Relaxed structures from a DFT study of these cases:
- a Si dangling bond (backed by one Ge, one O and one Si) with P in place of the Si near the interface of HfO2/SiO2 on Si0.75Ge0.25(001) strained to Si
- a Si dangling bond (backed by one Ge, one O and one Si) near the interface of HfO2/SiO2 on Si0.75Ge0.25(001) strained to Si

They can include metastable forms and reference structures, such as a clean host or a free molecule. Learned potentials proposed many of the starting structures, and made any amorphous part.

A periodic cell (Ge22H3Hf33O130PSi99), relaxed in r2SCAN:
288
Lattice="10.8885 0 0 0 10.8885 0 1.0626 -0.3853 38.1647" pbc="T T T"
O 2.834 2.763 0.085
O 8.302 8.134 0.133
Si 4.041 3.859 0.229
Si 9.469 9.268 0.206
Si 1.585 1.746 0.33
Si 1.99 7.053 0.296
Si 4.06 9.387 0.284
Si 7.197 6.978 0.404
Si 7.494 1.798 0.49
Si 9.133 3.568 0.489
Ge 2.816 0.053 1.546
Si 0.234 8.132 1.504
Si 8.504 0.047 1.639
Si 5.667 2.768 1.613
Si 3.059 5.502 1.643
Ge 5.578 8.176 1.633
Ge 8.292 5.385 1.737
Ge 0.056 2.749 1.767
Si 4.283 1.371 2.942
Ge 1.544 4.207 3.001
Si 9.797 6.784 2.966
Si 1.509 9.517 2.974
Ge 7.008 9.609 2.973
Si 6.904 4.086 3.138
Si 4.324 6.803 3.114
Si 9.755 1.289 3.179
Si 5.6 0.035 4.378
Ge 2.918 2.731 4.36
Si 8.333 2.708 4.432
Si 0.188 5.501 4.441
Si 2.899 8.194 4.374
Ge 8.39 8.153 4.351
Si 5.638 5.467 4.517
Si 0.245 10.837 4.473
Si 1.575 1.362 5.806
Si 6.962 1.362 5.758
Si 4.243 4.1 5.786
Si 9.719 4.088 5.788
Si 1.552 6.849 5.761
Si 7.028 6.824 5.827
Si 4.272 9.543 5.774
Si 9.728 9.512 5.777
Ge 8.342 -0.006 7.139
Ge 5.594 2.712 7.147
Si 2.95 0.037 7.171
Si 11.082 2.722 7.166
Ge 2.891 5.475 7.165
Si 8.391 5.466 7.179
Ge 11.055 8.143 7.176
Si 5.643 8.187 7.17
Si 9.721 1.355 8.533
Ge 6.973 4.114 8.547
Si 4.3 6.813 8.55
Si 4.277 1.366 8.591
Si 1.528 4.098 8.552
Si 9.709 6.793 8.604
Si 6.995 9.528 8.567
Ge 1.553 9.565 8.55
Si 5.674 0.02 9.936
Si 11.02 -0.009 9.931
Ge 8.335 2.686 9.944
Si 2.93 2.787 9.907
Si 11.081 5.44 9.953
Si 5.606 5.461 9.959
Ge 2.947 8.17 9.957
Si 8.346 8.175 9.95
Si 1.537 1.394 11.147
Si 9.678 4.099 11.273
Si 1.548 6.802 11.329
Si 6.967 6.823 11.294
Si 4.356 9.555 11.293
Si 6.984 1.332 11.4
Si 4.276 4.105 11.378
Si 9.68 9.521 11.376
Ge 2.938 0.095 12.516
Ge 11.026 2.659 12.55
Si 2.943 5.535 12.729
Ge 8.317 5.454 12.686
Si 11.085 8.148 12.709
Si 8.319 -0.035 12.804
Si 5.638 2.717 12.765
Ge 5.666 8.182 12.754
Ge 1.473 4.11 13.912
Si 1.63 9.585 13.891
Si 4.256 1.332 14.081
Si 9.752 1.309 14.069
Si 9.773 6.741 14.091
Si 6.962 4.092 14.155
Si 4.223 6.907 14.2
Ge 7.036 9.497 14.352
Si 2.603 2.524 15.236
Si 0.531 0.174 15.312
Si 8.712 2.985 15.297
P 10.972 5.279 15.383
Si 3.252 8.769 15.367
Si 5.051 10.415 15.405
Si 5.832 5.748 15.452
Si 8.277 7.787 15.623
O 1.546 1.383 15.748
O 9.817 4.139 15.767
O 7.064 6.731 15.888
O 3.065 3.306 16.58
O 8.206 2.227 16.655
O 11.182 10.246 16.721
H 5.291 -0.04 16.813
O 2.471 8.65 16.837
O 5.116 5.398 16.875
O 8.91 8.05 17.12
Si 1.272 9.363 17.693
Si 2.607 3.376 18.129
O 6.498 3.557 18.057
Si 7.885 2.724 18.162
O 10.051 5.904 18.182
O 1.088 3.972 18.252
Si 5.328 4.649 18.282
Si 9.795 7.489 18.37
O 11.219 8.254 18.399
O 2.696 1.893 18.742
O 9.252 3.463 18.666
O 3.846 4.204 18.802
Si 10.527 4.488 18.825
O 1.963 10.263 18.846
O 7.474 1.495 19.106
O 5.955 5.581 19.451
Si 2.072 0.756 19.688
O 9.003 7.737 19.795
O 0.571 1.282 20.051
O 6.672 10.076 20.137
Si 7.538 0.551 20.405
O 10.747 4.73 20.398
O 9.132 0.257 20.606
O 2.933 0.57 21.037
Si 6.392 5.189 20.965
Si 10.396 1.033 21.217
O 7.836 4.53 21.234
Si 9.198 7.99 21.389
Hf 6.004 8.801 21.465
O 5.289 4.156 21.594
O 6.388 6.66 21.671
O 10.369 8.952 21.75
O 7.072 1.22 21.794
O 3.256 5.755 21.822
Hf 9.72 4.462 21.994
O 4.155 8.228 22.045
O 10.035 2.415 22.064
O 9.324 6.579 22.243
O 7.858 8.573 22.215
O 2.855 3.139 22.324
Si 3.892 4.362 22.349
O 1.555 7.695 22.308
O 11.053 0.279 22.496
Si 3.018 7.182 22.529
O 5.4 10.274 22.731
Hf 3.148 1.032 22.947
O 11.294 4.814 23.309
Hf 0.697 9.23 23.284
O 2.589 9.952 23.449
Hf 7.583 6.635 23.495
Hf 6.582 0.85 23.685
O 4.904 1.954 23.739
O 1.593 1.813 23.895
O 3.843 4.596 24.008
O 6.472 5.005 23.978
Hf 10.437 1.536 24.117
O 8.861 4.861 24.112
O 8.41 1.979 24.162
O 3.349 7.202 24.205
O 5.882 7.612 24.205
Hf 1.848 3.826 24.333
Hf 4.443 9.19 24.282
O 11.465 7.824 24.819
Hf 10.431 6.029 24.895
O 8.732 7.449 24.949
O 10.637 10.597 24.892
O 6.223 10.147 25.045
Hf 5.041 5.919 25.143
O 3.717 0.334 25.216
Hf 7.504 3.603 25.172
O 10.999 3.069 25.418
O 1.381 5.476 25.629
O 6.582 1.668 25.701
Hf 4.543 2.193 25.878
O 2.718 3.007 26.058
O 5.588 4.007 26.089
Hf 2.158 7.313 26.168
O 3.717 8.769 26.186
O 6.701 6.266 26.483
O 3.76 6.018 26.667
O 8.604 9.762 26.681
O 9.789 5.989 26.769
Hf 6.82 -0.25 26.911
Hf 8.298 7.58 26.943
Hf 10.523 10.414 26.946
O 1.456 0.769 27.007
O 1.281 9.113 27.027
O 7.996 3.75 27.065
Hf 3.021 10.468 27.061
O 9.923 1.446 27.189
Hf 0.938 2.709 27.314
O 4.692 0.884 27.51
O 6.492 8.812 27.714
Hf 6.508 4.908 28.05
O 1.945 6.897 28.229
O 9.972 7.937 28.18
O 7.265 1.126 28.347
O 10.389 3.906 28.36
Hf 8.875 2.487 28.535
O 2.239 3.783 28.477
O 4.903 3.661 28.611
Hf 3.378 5.463 28.65
O 8.022 6.164 28.708
Hf 9.954 5.846 28.91
O 5.222 6.381 29.005
O 2.77 9.713 29.024
O 10.619 10.326 29.03
Hf 0.832 8.503 29.136
Hf 5.596 1.872 29.36
O 0.92 1.859 29.505
Hf 5.761 8.322 29.544
O 7.296 3.46 29.56
O 5.408 10.478 29.819
O 3.725 1.5 30.052
O 11.067 6.928 30.272
O 9.274 1.871 30.43
Hf 2.353 2.961 30.356
O 2.901 5.104 30.537
O 7.377 8.195 30.522
Hf 10.895 0.481 30.741
Hf 3.604 10.355 30.677
O 9.532 4.657 30.893
O 4.399 8.462 31.046
O 0.914 9.352 31.044
O 5.846 2.495 31.395
Hf 7.924 3.233 31.551
O 1.942 0.847 31.757
O 1.049 3.679 31.809
Si 10.57 4.494 32.112
Si 7.704 8.394 32.092
O 3.496 3.371 32.227
O 7.066 4.919 32.225
Hf 11.157 7.859 32.299
O 9.875 0.082 32.432
O 2.385 7.203 32.416
O 9.164 7.832 32.359
O 7.455 9.942 32.464
Hf 2.506 5.174 32.614
Si 4.826 2.591 32.67
O 7.8 1.695 32.785
O 11.226 5.804 32.779
O 6.492 7.58 32.908
O 3.205 9.827 32.857
O 4.255 1.107 33.04
Si 8.401 0.235 33.075
Si 2.742 0.466 33.145
O 4.715 5.933 33.092
Hf 4.046 7.941 33.116
O 9.747 3.575 33.21
Si 6.365 5.927 33.24
O 5.431 3.31 34.005
O 11.187 8.711 34.091
O 1.915 0.771 34.462
O 2.43 5.176 34.576
O 8.253 0.05 34.699
O 7.174 5.826 34.654
Si 9.966 3.422 34.872
O 3.407 7.589 34.974
O 11.494 2.874 35.209
O 8.775 2.492 35.412
O 9.625 4.9 35.415
O 9.248 7.456 35.396
O 3.475 2.531 35.482
Si 5.103 2.785 35.53
Si 10.747 8.123 35.521
Si 1.943 1.952 35.583
Si 8.476 6.047 35.612
Si 2.429 6.427 35.597
Si 7.793 1.224 35.709
O 6.18 1.551 35.662
O 11.81 6.959 35.879
O 5.436 3.776 36.786
O 10.805 9.195 36.773
O 1.845 1.26 37.046
O 2.834 5.851 37.067
O 7.861 5.97 37.113
O 8.112 0.758 37.213
H 5.775 9.575 37.243
H 10.694 3.619 37.337
O 4.007 7.904 37.974

A periodic cell (Ge22H3Hf33O130PSi99, charge +2), relaxed in r2SCAN:
288
Lattice="10.8885 0 0 0 10.8885 0 1.0626 -0.3853 38.1647" pbc="T T T"
O 2.836 2.774 0.132
Si 4.043 3.87 0.202
O 8.31 8.141 0.179
Si 9.474 9.276 0.178
Si 1.582 1.758 0.309
Si 1.995 7.054 0.261
Si 4.071 9.399 0.258
Si 7.204 6.979 0.38
Si 7.498 1.805 0.455
Si 9.143 3.578 0.459
Ge 2.823 0.059 1.546
Si 0.246 8.142 1.495
Si 8.508 0.06 1.633
Si 5.678 2.78 1.605
Si 3.06 5.511 1.64
Ge 5.584 8.187 1.633
Ge 8.302 5.382 1.738
Ge 0.051 2.761 1.774
Si 4.291 1.381 2.92
Si 9.807 6.791 2.938
Ge 1.549 4.216 2.981
Si 1.511 9.525 2.963
Ge 7.014 9.62 2.954
Si 6.908 4.093 3.132
Si 4.324 6.813 3.101
Si 9.751 1.299 3.174
Si 5.603 0.044 4.384
Ge 2.924 2.737 4.369
Si 8.333 2.717 4.44
Si 0.182 5.502 4.446
Si 2.901 8.205 4.376
Ge 8.397 8.159 4.355
Si 0.249 -0.042 4.471
Si 5.639 5.477 4.514
Si 1.555 6.851 5.748
Si 1.574 1.369 5.802
Si 6.965 1.367 5.756
Si 4.25 4.109 5.78
Si 9.718 4.094 5.788
Si 7.029 6.831 5.819
Si 9.734 9.52 5.768
Si 4.273 9.551 5.769
Si 2.951 0.044 7.178
Ge 8.343 -0.005 7.154
Ge 5.598 2.718 7.164
Si 11.085 2.73 7.175
Ge 2.89 5.476 7.178
Si 8.39 5.473 7.187
Ge 11.057 8.147 7.187
Si 5.647 8.195 7.175
Si 9.723 1.361 8.531
Si 4.305 6.818 8.544
Ge 1.555 9.569 8.547
Si 4.275 1.371 8.595
Si 1.528 4.101 8.558
Ge 6.978 4.123 8.551
Si 9.707 6.799 8.604
Si 6.995 9.53 8.572
Si 5.674 0.026 9.949
Si 11.017 -0.009 9.947
Si 2.929 2.79 9.924
Ge 8.338 2.688 9.97
Si 11.081 5.447 9.964
Si 5.605 5.465 9.98
Ge 2.949 8.173 9.974
Si 8.345 8.177 9.964
Si 1.535 1.393 11.151
Si 9.681 4.109 11.28
Si 1.547 6.806 11.335
Si 6.969 6.825 11.303
Si 4.361 9.554 11.296
Si 6.98 1.333 11.412
Si 4.274 4.107 11.39
Si 9.677 9.523 11.384
Ge 2.934 0.093 12.544
Ge 11.027 2.656 12.578
Si 2.939 5.538 12.744
Ge 8.313 5.452 12.72
Si 11.08 8.148 12.724
Si 8.313 -0.038 12.821
Si 5.636 2.721 12.786
Ge 5.669 8.187 12.782
Ge 1.465 4.124 13.925
Si 1.626 9.578 13.898
Si 4.254 1.334 14.098
Si 9.747 1.303 14.074
Si 9.774 6.745 14.107
Si 6.957 4.09 14.174
Si 4.214 6.914 14.206
Ge 7.032 9.503 14.373
Si 0.526 0.166 15.338
Si 2.594 2.534 15.258
Si 8.708 2.974 15.33
P 10.968 5.277 15.416
Si 3.243 8.772 15.394
Si 5.05 10.427 15.434
Si 5.819 5.75 15.483
O 1.532 1.387 15.732
Si 8.279 7.788 15.652
O 9.814 4.134 15.752
O 7.061 6.732 15.87
O 3.05 3.32 16.586
O 8.208 2.205 16.667
O 11.182 10.231 16.725
H 5.304 -0.028 16.835
O 2.459 8.641 16.843
O 5.091 5.421 16.889
O 8.912 8.049 17.13
Si 1.267 9.354 17.724
O 6.497 3.574 17.993
Si 7.869 2.726 18.179
Si 2.595 3.376 18.151
O 1.077 3.974 18.245
O 10.044 5.896 18.162
Si 5.325 4.649 18.296
Si 9.789 7.476 18.396
O 11.213 8.241 18.404
O 2.687 1.882 18.726
O 9.244 3.464 18.651
O 3.844 4.198 18.803
Si 10.517 4.488 18.841
O 1.967 10.265 18.847
O 7.425 1.515 19.119
O 5.965 5.572 19.45
Si 2.073 0.759 19.704
O 8.988 7.724 19.798
O 0.571 1.282 20.049
O 6.664 10.073 20.129
Si 7.527 0.548 20.41
O 10.739 4.742 20.401
O 9.129 0.273 20.562
O 2.942 0.57 21.037
Si 6.396 5.191 20.976
Si 10.385 1.036 21.211
O 7.838 4.523 21.221
Si 9.193 7.992 21.397
Hf 5.998 8.809 21.478
O 5.287 4.157 21.588
O 6.395 6.666 21.666
O 10.375 8.951 21.718
O 7.08 1.209 21.802
O 3.254 5.752 21.814
Hf 9.712 4.461 22.011
O 4.149 8.225 22.026
O 10.026 2.419 22.051
O 9.317 6.582 22.244
O 7.859 8.584 22.219
O 2.858 3.134 22.318
Si 3.891 4.361 22.348
O 1.551 7.693 22.296
O 11.028 0.275 22.489
Si 3.014 7.18 22.52
O 5.384 10.283 22.733
Hf 3.154 1.031 22.959
O 11.294 4.815 23.304
Hf 0.693 9.226 23.273
O 2.58 9.95 23.441
Hf 7.579 6.645 23.503
Hf 6.579 0.848 23.697
O 4.906 1.961 23.744
O 1.585 1.81 23.884
O 3.839 4.597 24.004
O 6.47 5.01 23.972
Hf 10.431 1.532 24.116
O 8.86 4.861 24.104
O 8.406 1.982 24.159
O 3.345 7.204 24.196
O 5.876 7.618 24.195
Hf 1.845 3.825 24.329
Hf 4.433 9.192 24.283
O 11.463 7.821 24.808
Hf 10.43 6.028 24.894
O 8.734 7.451 24.949
O 10.634 10.595 24.886
O 6.215 10.145 25.046
Hf 5.035 5.921 25.137
O 3.709 0.336 25.206
Hf 7.5 3.604 25.168
O 10.995 3.071 25.41
O 1.378 5.474 25.626
O 6.581 1.667 25.705
Hf 4.541 2.199 25.881
O 2.713 3.005 26.053
O 5.585 4.009 26.083
Hf 2.152 7.313 26.161
O 3.711 8.769 26.183
O 6.698 6.265 26.475
O 3.757 6.02 26.662
O 8.599 9.761 26.677
O 9.785 5.983 26.767
Hf 6.816 -0.256 26.911
Hf 8.293 7.58 26.942
Hf 10.517 10.414 26.938
O 1.449 0.771 27.005
O 1.273 9.112 27.02
O 7.991 3.748 27.062
Hf 3.013 10.47 27.053
O 9.918 1.447 27.181
Hf 0.93 2.71 27.303
O 4.684 0.881 27.507
O 6.494 8.802 27.711
Hf 6.501 4.907 28.042
O 1.932 6.891 28.223
O 9.967 7.932 28.178
O 7.259 1.118 28.348
O 10.382 3.901 28.361
Hf 8.868 2.484 28.526
O 2.233 3.778 28.474
O 4.896 3.652 28.601
Hf 3.368 5.462 28.638
O 8.016 6.159 28.705
Hf 9.947 5.843 28.899
O 5.214 6.375 29.002
O 2.762 9.705 29.013
O 10.612 10.324 29.026
Hf 0.827 8.502 29.123
Hf 5.588 1.867 29.348
O 0.914 1.855 29.508
Hf 5.761 8.313 29.537
O 7.286 3.454 29.557
O 5.395 10.461 29.807
O 3.723 1.491 30.059
Hf 2.349 2.954 30.347
O 11.057 6.93 30.276
O 9.262 1.866 30.431
O 2.896 5.105 30.534
O 7.376 8.191 30.522
Hf 10.888 0.478 30.732
Hf 3.593 10.344 30.663
O 9.523 4.649 30.898
O 4.395 8.451 31.046
O 0.92 9.352 31.037
O 5.847 2.481 31.394
Hf 7.918 3.225 31.536
O 1.939 0.845 31.762
O 1.049 3.678 31.807
Si 10.568 4.491 32.107
Si 7.699 8.397 32.089
O 3.495 3.37 32.224
O 7.067 4.911 32.231
Hf 11.15 7.854 32.27
O 9.874 0.076 32.433
O 2.379 7.202 32.418
O 9.159 7.84 32.376
O 7.444 9.945 32.464
Hf 2.502 5.174 32.591
Si 4.823 2.588 32.659
O 7.803 1.703 32.807
O 11.22 5.802 32.78
O 6.489 7.58 32.909
O 3.212 9.827 32.861
Si 8.399 0.234 33.065
Si 2.743 0.463 33.141
O 4.252 1.117 33.072
O 4.712 5.929 33.094
Hf 4.047 7.941 33.094
O 9.756 3.571 33.217
Si 6.361 5.927 33.229
O 5.429 3.314 33.999
O 11.203 8.699 34.085
O 1.919 0.768 34.467
O 2.418 5.167 34.572
O 8.257 0.043 34.699
O 7.171 5.828 34.655
Si 9.969 3.421 34.862
O 3.412 7.59 34.978
O 11.494 2.877 35.232
O 8.79 2.491 35.441
O 9.627 4.894 35.431
O 9.255 7.454 35.418
O 3.478 2.532 35.516
Si 5.103 2.786 35.509
Si 10.759 8.115 35.5
Si 1.944 1.956 35.567
Si 8.48 6.044 35.59
Si 2.432 6.427 35.57
Si 7.796 1.224 35.687
O 6.185 1.561 35.677
O 11.822 6.967 35.915
O 5.433 3.78 36.781
O 10.8 9.2 36.764
O 1.84 1.27 37.049
O 2.848 5.843 37.056
O 7.865 5.971 37.109
O 8.102 0.748 37.208
H 5.785 9.59 37.222
H 10.74 3.664 37.336
O 4.02 7.909 37.985

A periodic cell (Ge22H3Hf33O130PSi99, charge +1, net moment 1 μB), relaxed in r2SCAN:
288
Lattice="10.8885 0 0 0 10.8885 0 1.0626 -0.3853 38.1647" pbc="T T T"
O 2.835 2.766 0.107
Si 4.042 3.862 0.214
O 8.306 8.135 0.154
Si 9.472 9.27 0.19
Si 1.583 1.75 0.317
Si 1.993 7.052 0.277
Si 4.066 9.391 0.271
Si 7.2 6.976 0.391
Si 7.496 1.799 0.471
Si 9.138 3.571 0.473
Ge 2.819 0.054 1.544
Si 0.241 8.135 1.497
Si 8.507 0.051 1.633
Si 5.673 2.772 1.606
Si 3.06 5.504 1.639
Ge 5.582 8.178 1.632
Ge 8.297 5.381 1.735
Ge 0.054 2.753 1.769
Si 4.287 1.373 2.929
Si 9.802 6.785 2.949
Ge 1.547 4.209 2.988
Si 1.51 9.518 2.966
Ge 7.012 9.613 2.961
Si 6.906 4.087 3.133
Si 4.324 6.805 3.106
Si 9.753 1.291 3.174
Si 5.602 0.038 4.379
Ge 2.922 2.732 4.362
Si 8.334 2.71 4.434
Si 0.185 5.499 4.442
Si 2.901 8.197 4.373
Ge 8.395 8.154 4.351
Si 5.639 5.469 4.513
Si 0.248 10.839 4.47
Si 1.576 1.363 5.802
Si 6.965 1.362 5.754
Si 4.248 4.102 5.781
Si 9.719 4.089 5.786
Si 1.555 6.847 5.752
Si 7.03 6.825 5.82
Si 4.274 9.544 5.77
Si 9.732 9.514 5.771
Ge 8.343 -0.008 7.145
Si 2.952 0.038 7.173
Ge 5.597 2.712 7.154
Si 11.085 2.723 7.169
Ge 2.892 5.473 7.17
Si 8.392 5.467 7.181
Ge 11.057 8.143 7.18
Si 5.646 8.188 7.171
Si 9.723 1.355 8.53
Ge 6.976 4.116 8.547
Si 4.304 6.813 8.545
Ge 1.556 9.564 8.547
Si 4.277 1.366 8.591
Si 1.529 4.096 8.553
Si 9.709 6.793 8.602
Si 6.996 9.526 8.567
Si 5.675 0.02 9.941
Si 11.02 -0.012 9.937
Si 2.93 2.785 9.914
Ge 8.337 2.684 9.955
Si 11.082 5.44 9.957
Si 5.606 5.46 9.968
Ge 2.949 8.168 9.964
Si 8.346 8.173 9.956
Si 1.538 1.391 11.147
Si 9.68 4.101 11.275
Si 1.549 6.801 11.33
Si 6.969 6.821 11.297
Si 4.36 9.551 11.293
Si 6.983 1.33 11.404
Si 4.276 4.103 11.383
Si 9.679 9.519 11.378
Ge 2.937 0.09 12.528
Ge 11.027 2.654 12.561
Ge 8.315 5.45 12.701
Si 2.941 5.533 12.735
Si 11.083 8.144 12.714
Si 8.316 -0.04 12.811
Si 5.638 2.716 12.773
Ge 5.668 8.181 12.766
Ge 1.469 4.112 13.917
Si 1.628 9.578 13.893
Si 4.255 1.33 14.087
Si 9.75 1.303 14.07
Si 9.774 6.74 14.097
Si 6.959 4.088 14.163
Si 4.219 6.907 14.202
Ge 7.034 9.496 14.36
Si 2.599 2.525 15.245
Si 0.529 0.166 15.322
Si 8.71 2.976 15.311
P 10.969 5.274 15.396
Si 3.248 8.768 15.379
Si 5.051 10.418 15.416
Si 5.825 5.746 15.465
Si 8.278 7.784 15.635
O 1.539 1.381 15.738
O 9.814 4.133 15.759
O 7.062 6.728 15.877
O 3.058 3.309 16.58
O 8.207 2.212 16.659
O 11.182 10.235 16.721
H 5.297 -0.038 16.821
O 2.466 8.645 16.838
O 5.102 5.407 16.879
O 8.911 8.047 17.122
Si 1.269 9.356 17.706
O 6.498 3.565 18.021
Si 2.601 3.373 18.137
Si 7.877 2.723 18.168
O 1.082 3.971 18.245
O 10.046 5.896 18.169
Si 5.326 4.647 18.287
Si 9.792 7.48 18.379
O 11.217 8.243 18.396
O 2.691 1.885 18.732
O 9.248 3.461 18.656
O 3.845 4.198 18.8
Si 10.522 4.485 18.83
O 1.962 10.262 18.846
O 7.448 1.504 19.11
O 5.959 5.575 19.448
Si 2.071 0.756 19.694
O 8.996 7.729 19.793
O 0.57 1.281 20.049
O 6.667 10.074 20.132
Si 7.532 0.549 20.406
O 10.743 4.734 20.396
O 9.13 0.265 20.582
O 2.936 0.568 21.036
Si 6.394 5.189 20.968
Si 10.389 1.034 21.212
O 7.838 4.527 21.225
Si 9.196 7.99 21.389
Hf 6.001 8.805 21.471
O 5.289 4.157 21.589
O 6.391 6.663 21.666
O 10.374 8.951 21.729
O 7.075 1.214 21.796
O 3.256 5.753 21.816
Hf 9.716 4.462 21.999
O 4.152 8.227 22.034
O 10.03 2.417 22.056
O 9.321 6.58 22.241
O 7.86 8.578 22.215
O 2.856 3.136 22.319
Si 3.892 4.361 22.347
O 1.552 7.693 22.301
O 11.038 0.276 22.491
Si 3.016 7.181 22.523
O 5.391 10.279 22.73
Hf 3.151 1.031 22.951
O 11.295 4.815 23.304
Hf 0.694 9.228 23.276
O 2.584 9.951 23.443
Hf 7.582 6.64 23.496
Hf 6.58 0.849 23.689
O 4.905 1.958 23.74
O 1.588 1.811 23.887
O 3.841 4.596 24.004
O 6.471 5.008 23.973
Hf 10.434 1.534 24.115
O 8.861 4.861 24.105
O 8.408 1.98 24.158
O 3.347 7.203 24.199
O 5.879 7.615 24.196
Hf 1.847 3.825 24.329
Hf 4.437 9.191 24.281
O 11.463 7.822 24.811
Hf 10.431 6.028 24.892
O 8.733 7.45 24.947
O 10.635 10.596 24.887
O 6.219 10.146 25.044
Hf 5.038 5.92 25.138
O 3.713 0.335 25.208
Hf 7.502 3.603 25.168
O 10.997 3.07 25.412
O 1.38 5.475 25.625
O 6.581 1.668 25.701
Hf 4.542 2.196 25.877
O 2.715 3.006 26.053
O 5.587 4.008 26.084
Hf 2.155 7.313 26.163
O 3.714 8.769 26.182
O 6.699 6.266 26.477
O 3.759 6.02 26.663
O 8.601 9.762 26.677
O 9.787 5.986 26.766
Hf 6.818 -0.253 26.909
Hf 8.295 7.58 26.94
Hf 10.52 10.414 26.94
O 1.452 0.77 27.003
O 1.277 9.113 27.021
O 7.993 3.749 27.061
Hf 3.017 10.47 27.055
O 9.92 1.446 27.183
Hf 0.934 2.709 27.306
O 4.687 0.883 27.506
O 6.493 8.807 27.711
Hf 6.505 4.908 28.044
O 1.938 6.894 28.224
O 9.97 7.935 28.177
O 7.262 1.122 28.345
O 10.385 3.904 28.359
Hf 8.871 2.486 28.528
O 2.236 3.781 28.473
O 4.899 3.657 28.604
Hf 3.373 5.463 28.642
O 8.019 6.161 28.704
Hf 9.951 5.845 28.902
O 5.218 6.378 29.002
O 2.766 9.709 29.016
O 10.616 10.325 29.026
Hf 0.83 8.503 29.127
Hf 5.592 1.87 29.352
O 0.917 1.857 29.504
Hf 5.761 8.317 29.539
O 7.291 3.457 29.556
O 5.401 10.47 29.811
O 3.724 1.496 30.053
Hf 2.351 2.958 30.35
O 11.061 6.93 30.272
O 9.268 1.869 30.428
O 2.898 5.105 30.533
O 7.376 8.193 30.52
Hf 10.892 0.48 30.734
Hf 3.598 10.35 30.668
O 9.527 4.653 30.893
O 4.397 8.457 31.044
O 0.918 9.352 31.039
O 5.846 2.489 31.393
Hf 7.921 3.229 31.541
O 1.941 0.847 31.757
O 1.049 3.679 31.805
Si 10.569 4.493 32.107
Si 7.701 8.396 32.088
O 3.495 3.371 32.223
O 7.066 4.915 32.226
Hf 11.153 7.857 32.282
O 9.875 0.079 32.431
O 2.382 7.203 32.414
O 9.161 7.837 32.365
O 7.449 9.944 32.461
Hf 2.504 5.174 32.6
Si 4.825 2.59 32.662
O 7.802 1.699 32.793
O 11.223 5.803 32.778
O 6.491 7.58 32.906
O 3.208 9.828 32.857
Si 8.4 0.235 33.067
Si 2.742 0.465 33.141
O 4.254 1.112 33.054
O 4.713 5.931 33.09
Hf 4.046 7.941 33.103
O 9.752 3.573 33.212
Si 6.363 5.928 33.232
O 5.43 3.312 34
O 11.195 8.704 34.086
O 1.917 0.77 34.462
O 2.424 5.171 34.571
O 8.255 0.046 34.696
O 7.172 5.827 34.653
Si 9.967 3.421 34.865
O 3.409 7.59 34.973
O 11.494 2.875 35.219
O 8.782 2.491 35.423
O 9.626 4.897 35.421
O 9.251 7.454 35.406
O 3.477 2.532 35.497
Si 5.103 2.785 35.518
Si 10.753 8.118 35.509
Si 1.943 1.953 35.573
Si 8.477 6.045 35.599
Si 2.43 6.427 35.581
Si 7.794 1.224 35.695
O 6.182 1.555 35.667
O 11.815 6.962 35.895
O 5.434 3.776 36.782
O 10.802 9.195 36.767
O 1.842 1.264 37.045
O 2.842 5.847 37.059
O 7.863 5.969 37.109
O 8.108 0.752 37.208
H 5.782 9.582 37.234
H 10.718 3.639 37.336
O 4.015 7.905 37.978
